Relaxed point defects in PtAlSi (F-43m)

Each is one defect in a periodic cell, named by the atoms that it adds and removes. Nearby atoms may have rearranged, and its site needn't be the most stable one. Unless it was free, the lattice is the bulk crystal's, which may come from another functional.

One interstitial H atom (Al16HPt16Si16), relaxed in PBEsol with the lattice free:
49
Lattice="-5.8232 5.7395 5.8231 -5.823 -5.7396 5.8232 5.8316 5.7396 5.8317" pbc="T T T"
Al 1.393 1.402 1.531
Pt -2.895 -0.031 2.926
Pt -0.01 2.873 2.935
Al -4.339 -1.482 4.373
Si -4.338 1.427 4.373
Al -1.453 1.424 4.378
Al 1.476 4.297 4.364
Pt -5.785 -0.031 5.816
Pt -2.893 2.888 5.818
Si -4.342 -1.471 7.267
Al -7.262 -1.442 7.272
Al -4.333 1.423 7.258
Si -1.448 1.427 7.263
Al -7.263 4.297 7.272
Si -4.344 4.324 7.269
Al -1.445 4.321 7.266
Si 1.482 4.298 7.281
Al 1.509 7.169 7.296
Si 4.371 7.169 7.291
Si -1.342 7.139 7.37
Pt -2.891 -0.031 8.71
Pt -5.776 2.873 8.701
Pt -0.003 2.877 8.709
Pt -2.885 5.751 8.759
Pt 0.048 8.617 8.759
Al -7.18 1.402 10.104
Si 1.387 1.4 10.099
Al -10.165 -1.418 10.193
Si -7.265 -1.415 10.19
Si -4.326 1.429 10.177
Al -1.464 1.429 10.172
Si -7.267 4.269 10.192
Al -4.348 4.297 10.188
Si -1.431 4.298 10.193
Si -4.357 7.169 10.209
Al -1.415 7.169 10.22
Pt -5.776 0.012 11.65
Pt -0.002 0.012 11.641
H -8.709 1.106 11.643
Pt -8.717 2.733 11.641
Pt -2.889 2.869 11.645
Pt -5.825 5.709 11.643
Pt -2.889 8.608 11.645
Al -7.271 4.258 13.087
Si -4.347 4.298 13.098
Al -4.363 7.169 13.071
Si -1.421 7.169 13.082
Pt -2.894 5.751 14.532
Si -7.26 4.298 16.01
